Relaxed structures: amorphous Ge11Ag6Te83

A learned potential made each cell by melting and quenching, and DFT then relaxed it at 0 K.

A cell of the glass, with its volume free (6 Ag, 11 Ge and 83 Te atoms), relaxed in r2SCAN+rVV10:
100
Lattice="15.1004 0 0 0 15.1004 0 0 0 15.1004" pbc="T T T"
Ag 11.5 13.807 0.214
Te 7.238 9.313 0.286
Ag 4.97 3.476 0.597
Te 7.362 2.189 0.75
Te 7.568 13.554 0.998
Te 4.176 14.532 1.143
Te 11.249 3.203 1.18
Te 3.441 7.989 1.236
Te 14.891 13.925 1.257
Te 11.072 8.708 1.437
Te 2.731 1.836 1.554
Te 8.391 6.38 1.649
Te 14.905 8.477 1.588
Ge 13.067 10.361 1.584
Te 9.154 10.894 1.746
Te 1.656 4.853 2.15
Te 2.193 12.679 2.085
Ge 5.527 9.288 2.211
Te 10.718 0.335 2.306
Te 13.736 2.939 2.343
Te 4.325 5.554 2.457
Te 10.001 4.679 3.256
Te 5.07 11.593 3.423
Te 0.992 9.943 3.675
Te 10.86 12.861 3.709
Te 7.312 14.661 3.892
Te 13.165 0.702 3.967
Te 13.571 11.254 4.005
Te 4.801 2.668 4.132
Te 6.451 8.033 4.36
Ag 8.486 9.893 4.356
Ag 2.035 14.053 4.519
Te 13.262 6.974 4.579
Te 0.969 1.413 4.766
Ge 8.459 12.458 4.95
Te 0.786 6.964 5.53
Te 5.094 14.186 5.544
Te 4.512 9.779 5.598
Ge 3.961 4.904 5.665
Te 9.845 2.639 6.06
Te 10.324 9.411 6.37
Te 9.158 5.275 6.648
Te 2.259 12.278 6.603
Te 5.824 1.983 6.676
Te 12.09 6.406 7.048
Te 13.728 10.106 7.146
Te 8.836 13.911 7.18
Te 13.442 14.298 7.25
Te 6.275 4.744 7.275
Te 13.389 3.885 7.386
Te 3.787 7.312 7.436
Te 0.351 1.154 7.482
Ge 1.08 8.901 7.541
Ge 0.49 5.226 7.589
Te 2.519 3.593 7.712
Ge 14.995 12.266 7.727
Te 8.321 8.304 7.902
Ag 6.202 13.555 8.138
Te 10.457 12.105 8.616
Te 10.201 2.036 8.759
Te 5.942 10.771 8.761
Te 3.618 14.597 8.908
Te 0.192 7.102 9.421
Te 7.565 2.095 9.646
Te 3.179 10.782 9.557
Te 3.322 6.461 10.047
Ge 9.649 8.029 10.166
Te 11.9 9.443 10.208
Te 15.046 11.393 10.245
Te 4.035 1.749 10.53
Te 6.091 5.686 10.534
Te 9.978 5.473 10.634
Te 11.604 13.739 10.589
Te 7.238 14.616 10.779
Te 14.755 1.509 11.209
Te 7.312 11.215 11.164
Te 14.148 4.203 11.411
Ge 3.478 13.069 11.392
Te 3.907 8.991 11.646
Te 0.874 13.364 11.942
Ge 9.591 14.585 11.984
Te 8.159 8.76 12.196
Te 0.896 8.408 12.721
Te 10.344 1.863 12.835
Te 3.957 0.397 13.036
Te 11.733 9.735 12.957
Te 7.388 2.482 13.112
Te 12.951 0.615 13.184
Te 5.579 6.449 13.202
Te 9.907 6.023 13.35
Te 3.605 4.348 13.393
Te 13.408 7.558 13.593
Te 4.245 11.29 13.6
Te 9.293 12.788 13.865
Te 1.627 1.833 13.97
Te 14.571 4.374 14.176
Ag 7.775 4.742 14.632
Ge 1.719 5.866 14.644
Te 1.866 10.346 14.705
Te 13.62 12.111 14.676

A cell of the glass, with its volume free (6 Ag, 11 Ge and 83 Te atoms), relaxed in r2SCAN+rVV10:
100
Lattice="14.9972 0 0 0 14.9972 0 0 0 14.9972" pbc="T T T"
Te 6.773 11.443 0.051
Te 8.157 0.226 0.192
Te 8.488 7.391 0.33
Te 1.651 14.273 0.292
Ge 13.227 8.594 0.509
Ge 14.357 4.923 0.59
Te 4.248 0.217 0.754
Te 5.683 4.152 1.274
Te 10.435 5.512 1.321
Te 9.12 2.385 1.738
Te 11.245 9.632 1.842
Te 8.532 12.778 1.761
Te 0 7.254 1.882
Te 4.626 11.059 1.924
Ag 3.393 2.694 1.997
Ge 5.119 6.623 1.995
Te 13.189 13.407 2.001
Te 12.056 2.745 2.226
Te 0.66 3.097 2.318
Te 7.21 8.107 2.714
Te 4.28 13.455 3.284
Te 13.306 10.593 3.539
Ag 6.873 13.989 3.582
Te 3.131 6.922 3.678
Te 11.091 14.532 3.673
Te 0.447 14.867 4.008
Te 10.248 6.318 4.17
Te 4.732 3.508 4.443
Te 8.429 0.971 4.536
Te 7.678 5 4.455
Te 11.527 3.808 4.8
Te 4.637 9.629 4.857
Te 1.038 12.245 4.871
Ag 10.165 12.445 5.231
Te 13.126 8.255 5.36
Te 9.308 9.835 5.421
Te 4.451 1.151 5.92
Te 14.61 4.54 5.867
Te 12.381 0.759 5.966
Te 1.654 1.446 6.033
Ge 4.189 5.977 6.117
Te 1.087 8.718 6.177
Te 5.965 11.769 6.204
Te 8.318 3.737 6.831
Te 8.381 14.197 6.767
Ge 11.478 9.707 6.869
Te 12.598 12.096 6.904
Te 1.983 4.893 7.444
Te 3.736 8.635 7.358
Te 1.845 12.358 7.527
Te 12.947 6.089 7.581
Ge 10.527 0.247 7.814
Te 7.652 10.276 7.913
Te 9.323 6.219 8.002
Ge 0.476 14.892 8.308
Te 6.689 7.162 8.378
Te 4.22 13.914 8.45
Te 14.882 9.33 8.589
Te 13.788 2.275 8.778
Te 5.707 4.43 8.946
Te 11.042 8.578 9.158
Te 11.427 13.182 9.239
Ge 0.31 6.551 9.251
Te 10.09 2.37 9.379
Te 2.658 1.033 9.553
Te 6.686 14.943 9.837
Te 5.889 11.171 10.239
Ag 7.392 2.616 10.288
Te 1.765 10.351 10.666
Te 2.897 7.576 10.766
Ge 13.041 0.928 10.96
Te 0.477 3.814 10.999
Te 14.554 13.736 11.061
Te 4.039 4.771 11.2
Te 10.342 5.024 11.352
Te 10.494 0.307 11.488
Te 8.648 9.028 11.632
Te 13.915 7.921 11.676
Te 8.303 12.12 11.779
Te 7.964 6.267 11.909
Te 1.895 14.939 12.132
Te 5.793 9.337 12.413
Te 6.113 14.124 12.474
Te 13.281 3.019 12.56
Te 11.965 10.852 12.643
Ge 1.267 7.395 12.836
Te 4.521 1.522 13.052
Te 7.384 2.706 13.119
Te 3.287 11.06 13.086
Ag 5.741 4.895 13.55
Te 10.586 13.056 13.574
Te 1.466 4.883 13.688
Te 12.296 6.826 13.727
Te 10.118 3.535 13.775
Ag 10.25 9.063 13.93
Te 14.311 10.68 14.268
Te 4.576 7.198 14.508
Te 2.017 9.236 14.771
Ge 0.567 1.718 14.926
Te 13.139 0.466 14.969

A cell of the glass, with its volume free (6 Ag, 11 Ge and 83 Te atoms), relaxed in r2SCAN+rVV10:
100
Lattice="14.9903 0 0 0 14.9903 0 0 0 14.9903" pbc="T T T"
Te 0.71 11.86 0.011
Te 2.035 6.306 0.464
Te 5.123 11.359 0.605
Te 3.71 2.369 0.822
Te 13.519 3.256 0.884
Te 5.982 14.129 0.904
Te 12.874 7.25 0.976
Te 9.907 5.506 1.668
Ag 11.779 9.791 1.744
Te 12.436 14.08 1.693
Te 3.069 14.694 1.815
Te 9.996 0.893 1.866
Te 7.354 2.306 1.969
Te 0.281 8.334 2.091
Te 2.729 11.699 2.142
Te 9.154 10.474 2.213
Te 4.344 7.749 2.25
Te 2.027 4.087 2.922
Ge 12.285 5.493 3.004
Ge 8.845 3.893 3.436
Te 8.649 7.945 3.814
Ge 2.534 8.975 3.784
Te 13.588 10.072 3.798
Te 14.739 12.667 3.776
Te 4.634 4.642 3.949
Te 10.965 2.488 4.136
Te 5.166 9.817 4.105
Te 7.768 13.887 4.24
Te 0.658 1.121 4.342
Ge 9.131 11.604 4.563
Te 5.257 2.004 4.751
Te 11.635 7.251 5.037
Ag 3.061 14.928 4.975
Te 7.72 5.386 5.233
Te 0.228 4.103 5.428
Te 11.391 12.36 5.582
Te 1.649 11.767 5.75
Te 13.592 0.318 6.036
Te 4.858 13.096 6.022
Te 8.924 0.553 6.138
Te 2.452 7.499 6.137
Te 8.294 9.716 6.249
Te 14.2 6.633 6.303
Te 5.14 8.365 6.547
Ag 2.998 4.754 6.557
Ag 10.254 5.653 6.863
Te 3.816 2.129 7.23
Te 0.205 9.879 7.293
Ge 9.923 13.431 7.475
Te 13.527 2.62 7.653
Te 10.772 3.09 7.711
Te 1.223 13.799 8.148
Te 7.923 11.955 8.271
Te 5.101 5.839 8.417
Ge 3.727 12.878 8.368
Te 11.454 10.034 8.597
Te 8.37 7.103 8.688
Te 6.041 2.878 8.797
Te 6.92 0.155 8.939
Te 13.948 11.765 8.907
Te 3.4 10.343 9.165
Te 11.176 7.286 9.403
Te 11.349 14.454 9.373
Te 1.96 2.393 9.922
Te 14.413 7.753 10.101
Te 0.301 5.021 10.184
Te 4.849 14.076 10.418
Te 3.675 6.818 10.57
Te 11.01 4.102 10.807
Te 9.695 10.727 10.816
Te 1.187 14.857 10.818
Te 7.943 4.691 11.126
Te 1.854 11.238 11.251
Te 13.582 2.965 11.502
Ge 8.268 7.34 11.476
Te 5.697 10.456 11.481
Ge 10.582 13.409 11.745
Te 3.702 3.692 12.082
Te 8.08 14.422 12.164
Te 5.651 7.596 12.633
Te 14.488 8.648 12.72
Te 11.342 9.357 12.728
Ag 1.439 5.317 12.834
Te 13.796 12.75 12.839
Te 11.501 1.17 12.932
Ag 3.785 11.606 13.195
Te 4.573 1.27 13.318
Te 11.255 5.579 13.296
Te 2.23 8.246 13.327
Te 7.785 10.781 13.431
Ge 13.874 4.835 13.626
Te 7.749 3.649 13.785
Te 2.327 14.014 13.953
Te 5.392 5.05 14.286
Ge 13.292 14.897 14.347
Te 11.766 11.431 14.478
Te 0.401 1.428 14.572
Te 7.933 8.258 14.599
Te 8.655 13.861 14.873
Ge 10.853 3.346 14.963

A cell of the glass, with its volume free (6 Ag, 11 Ge and 83 Te atoms), relaxed in r2SCAN+rVV10:
100
Lattice="14.9149 0 0 0 14.9149 0 0 0 14.9149" pbc="T T T"
Te 8.035 1.335 0.04
Ge 2.223 13.03 0.193
Ag 12.664 1.465 0.679
Te 7.256 12.441 0.659
Te 1.269 4.021 0.928
Te 10.184 2.684 1.202
Te 12.251 5.69 1.319
Ge 8.55 8.673 1.327
Te 0.511 1.296 1.378
Te 0.003 13.063 1.619
Ge 4.69 9.04 1.899
Te 4.328 0.865 2.106
Te 4.899 6.436 2.076
Te 10.721 10.033 2.16
Te 14.06 7.557 2.329
Te 3.833 13.042 2.273
Te 2.313 9.816 2.504
Te 10.024 14.075 2.65
Te 7.046 0.38 3.001
Te 6.784 10.125 3.086
Te 7.61 3.73 3.436
Te 2.945 4.049 3.385
Te 12.869 3.682 3.519
Ag 11.724 1.1 3.603
Te 9.113 6.075 3.745
Te 12.008 8.429 4.155
Te 2.172 1.527 4.471
Te 9.669 12 4.492
Te 14.073 10.998 4.747
Ge 10.898 4.596 5.028
Te 0.853 5.764 5.147
Ge 2.27 8.865 5.106
Ag 7.128 8.38 5.222
Te 4.562 7.308 5.283
Te 6.299 13.81 5.327
Te 0.932 13.094 5.418
Te 9.648 2.294 5.508
Te 5.756 3.97 5.57
Te 3.38 11.326 5.6
Te 13.359 14.872 5.644
Te 9.56 9.244 6.357
Te 13.78 7.21 6.699
Te 4.102 0.154 6.786
Te 0.591 2.269 6.781
Te 9.252 13.683 6.791
Ge 11.85 13.312 7.169
Te 2.271 4.676 7.272
Te 12.933 10.889 7.254
Te 11.759 5.451 7.374
Te 7.099 2.375 7.489
Te 7.974 7.435 7.793
Ag 3.796 7.135 8.006
Te 10.753 1.851 8.091
Te 1.397 8.855 8.122
Te 5.833 9.259 8.249
Te 3.025 11.17 8.405
Ge 0.427 12.974 8.51
Te 5.391 13.316 8.552
Te 1.832 0.507 9.057
Te 4.93 2.946 9.309
Te 9.054 3.807 9.306
Te 13.419 3.428 9.541
Te 12.759 14.166 9.534
Te 9.687 11.14 9.588
Te 7.658 14.837 9.939
Te 0.078 5.79 10.187
Te 13.065 8.752 10.36
Te 6.431 5.39 10.474
Te 3.786 6.673 10.87
Te 10.206 8.696 10.861
Te 1.363 8.512 11.049
Te 5.914 9.916 10.952
Ge 11.446 12.458 11.126
Te 3.412 14.171 11.2
Ge 5.651 1.163 11.346
Te 0.554 12.208 11.286
Ag 7.516 12.271 11.283
Te 9.794 1.235 11.45
Te 11.195 4.584 11.353
Te 2.214 4.351 11.463
Te 14.699 2.133 11.788
Ge 13.287 10.873 11.855
Te 7.534 7.621 12.107
Ge 13.364 6.366 12.481
Ag 14.474 14.373 12.719
Te 10.142 13.835 12.975
Te 6.983 3.159 13.054
Te 5.98 13.451 13.341
Te 9.346 5.592 13.434
Te 2.579 10.954 13.508
Te 2.159 0.371 13.712
Te 13.704 3.855 13.909
Te 0.445 7.775 13.896
Te 4.259 3.584 14.12
Te 4.375 6.402 14.178
Te 11.199 7.647 14.169
Te 8.815 10.593 14.244
Te 4.94 9.62 14.283
Te 13.568 9.947 14.32
Te 12.757 13.664 14.729

A cell of the glass, with its volume free (6 Ag, 11 Ge and 83 Te atoms), relaxed in r2SCAN+rVV10:
100
Lattice="15.066 0 0 0 15.066 0 0 0 15.066" pbc="T T T"
Te 11.879 0.703 0.037
Te 0.492 15.009 0.035
Te 13.717 11.789 0.14
Te 11.012 8.502 0.368
Te 2.834 10.831 0.481
Te 0.401 8.398 0.58
Te 6.306 8.584 0.729
Te 7.427 4.931 1.208
Te 14.186 5.878 1.178
Te 10.354 3.913 1.28
Ge 1.784 1.638 1.509
Ge 9.765 14.934 1.502
Te 8.467 11.181 1.621
Ge 13.498 14.104 1.597
Te 12.837 2.67 1.942
Te 4.095 0.574 2.1
Te 12.917 9.634 2.099
Te 0.943 11.901 2.259
Te 10.693 12.716 2.547
Te 5.787 12.372 2.985
Te 8.636 1.515 3.128
Ag 1.561 9.172 3.127
Te 12.77 6.939 3.411
Te 2.262 5.521 3.732
Te 4.343 9.023 3.65
Te 5.096 2.447 3.846
Te 0.796 2.56 3.77
Te 8.398 9.635 4.01
Te 9.589 6.035 4.15
Te 3.347 12.927 4.457
Te 14.826 0.012 4.747
Te 12.075 0.481 5.058
Te 4.457 6.69 5.231
Ag 5.769 14.097 5.223
Ag 7.807 12.054 5.3
Ag 10.518 13.14 5.282
Ge 11.434 4.279 5.35
Te 0.079 8.947 5.522
Te 10.635 8.309 5.551
Te 8.415 14.925 5.55
Ge 3.851 10.62 5.678
Te 0.513 5.971 5.752
Te 14.595 11.976 5.842
Ge 3.368 1.87 5.925
Te 7.497 5.086 5.856
Te 11.822 11.263 6.743
Te 9.351 3.198 6.946
Te 6.745 8.128 7.017
Te 4.336 4.075 7.228
Te 5.983 10.889 7.197
Te 12.083 6.123 7.305
Te 2.178 9.422 7.346
Te 14 3.036 7.419
Te 5.023 0.244 7.546
Te 0.87 0.618 7.82
Te 11.809 1.089 7.905
Te 2.153 5.499 8.335
Te 2.859 13.626 8.325
Te 9.589 10.13 8.374
Te 9.121 14.611 8.625
Te 0.162 11.624 8.718
Te 10.166 5.126 9.125
Te 12.725 12.865 9.427
Te 14.97 7.6 9.616
Te 12.132 9.016 9.582
Ag 6.728 7.941 9.789
Ge 14.336 3.124 10.047
Te 8.835 12.24 10.036
Te 3.887 9.034 10.249
Te 7.227 3.483 10.396
Ge 5.107 11.482 10.372
Ge 3.849 2.43 10.503
Te 1.246 1.408 10.562
Te 12.169 1.883 11.004
Te 3.164 5.024 11.105
Te 10.906 7.146 11.238
Te 5.958 5.688 11.34
Ge 1.465 8.723 11.412
Ag 12.645 10.898 11.545
Te 14.637 5.177 11.699
Te 3.25 13.095 11.696
Te 13.267 14.446 11.716
Te 5.594 14.756 11.713
Te 8.38 9.116 11.768
Te 0.433 11.056 11.864
Te 6.508 11.032 12.733
Te 7.884 2.057 12.889
Te 10.301 13.941 13.03
Te 3.843 1.485 13.073
Te 4.734 8.975 13.475
Te 14.714 3.041 13.595
Te 1.94 7.15 13.57
Te 10.902 4.787 13.728
Te 11.062 11.249 13.751
Ge 12.695 6.814 14.016
Te 8.132 6.945 14.416
Te 4.092 12.987 14.436
Te 6.016 3.175 14.526
Te 2.13 3.638 14.79
Te 8.049 14.096 14.793

A cell of the glass, with its volume free (6 Ag, 11 Ge and 83 Te atoms), relaxed in r2SCAN+rVV10:
100
Lattice="15.0282 0 0 0 15.0282 0 0 0 15.0282" pbc="T T T"
Te 4.998 10.342 0.036
Te 7.795 0.307 0.08
Te 13.716 4.05 0.13
Ge 12.855 7.565 0.186
Te 0.1 0.515 0.27
Te 12.63 10.203 0.538
Te 5.439 3.289 0.901
Te 9.895 4.85 0.925
Ge 1.154 5.038 0.969
Te 9.392 9.15 1.325
Te 1.562 7.696 1.511
Te 8.645 12.945 1.454
Te 11.49 13.414 1.827
Te 6.253 6.328 1.926
Te 3.244 11.118 2.03
Ge 14.001 2.373 2.233
Te 14.8 13.403 2.159
Te 8.141 2.004 2.309
Ag 11.19 1.16 2.475
Te 13.791 6.972 2.631
Te 6.933 8.979 2.633
Te 2.92 0.713 2.783
Te 4.684 13.371 2.908
Te 1.307 3.446 3.153
Te 10.931 5.861 3.387
Te 12.602 10.066 3.441
Ge 12.739 3.844 3.958
Te 4.722 3.043 4.164
Te 0.194 10.672 4.166
Ag 11.556 12.571 4.428
Te 6.533 0.877 4.502
Te 2.568 6.804 4.462
Te 14.25 14.876 4.575
Te 6.415 5.259 4.852
Te 8.981 13.61 5.025
Ge 1.774 14.93 5.036
Te 4.515 8.78 5.084
Te 11.282 1.961 5.19
Te 9.036 3.693 5.276
Te 2.901 12.59 5.513
Ge 0.179 8.398 5.742
Te 14.27 5.152 5.8
Te 8.989 10.306 5.912
Te 11.812 6.301 6.434
Te 6.457 11.444 6.365
Ge 5.115 6.686 6.733
Te 12.544 9.116 6.665
Te 12.678 12.239 6.919
Te 8.73 7.747 7.007
Te 4.894 0.262 7.173
Te 2.704 5.872 7.238
Te 2.203 1.162 7.289
Te 1.817 9.443 7.71
Te 9.063 14.409 7.728
Te 13.899 2.367 7.82
Te 1.248 12.216 7.876
Te 5.618 2.848 8.04
Te 8.32 2.397 8.076
Te 10.393 11.838 8.533
Te 5.619 10.236 8.712
Te 6.462 6.304 9.001
Te 14.271 6.515 9.43
Te 12.866 0.49 9.543
Ag 12.698 8.926 9.491
Te 0.934 3.491 9.562
Te 9.931 8.251 9.739
Te 3.572 12.909 9.726
Te 10.492 5.421 9.906
Ag 1.117 8.381 10.206
Te 4.276 5.212 10.304
Te 7.43 11.428 10.486
Te 14.512 10.765 10.569
Te 8.688 0.955 10.685
Te 11.176 2.242 10.961
Te 11.129 12.82 11.215
Te 6.067 13.87 11.176
Te 1.752 14.406 11.205
Te 3.458 7.589 11.525
Te 13.366 5.806 11.878
Te 14.955 3.182 12.003
Te 4.358 1.235 12.329
Te 9.134 5.181 12.256
Te 11.18 8.83 12.429
Te 6.973 9.024 12.603
Te 3.695 10.897 12.586
Ge 12.934 11.317 12.638
Ag 1.079 9.736 12.708
Te 6.596 2.692 13.341
Ge 2.359 13.048 13.394
Te 9.306 12.519 13.631
Te 12.929 0.153 13.749
Te 0.077 7.282 13.71
Ge 9.15 9.869 13.82
Ag 10.842 6.479 13.99
Te 6.497 6.547 14.061
Te 3.153 4.36 14.343
Ge 3.807 7.075 14.283
Te 0.3 11.85 14.498
Te 4.097 14.623 14.609
Te 11.313 2.312 14.953
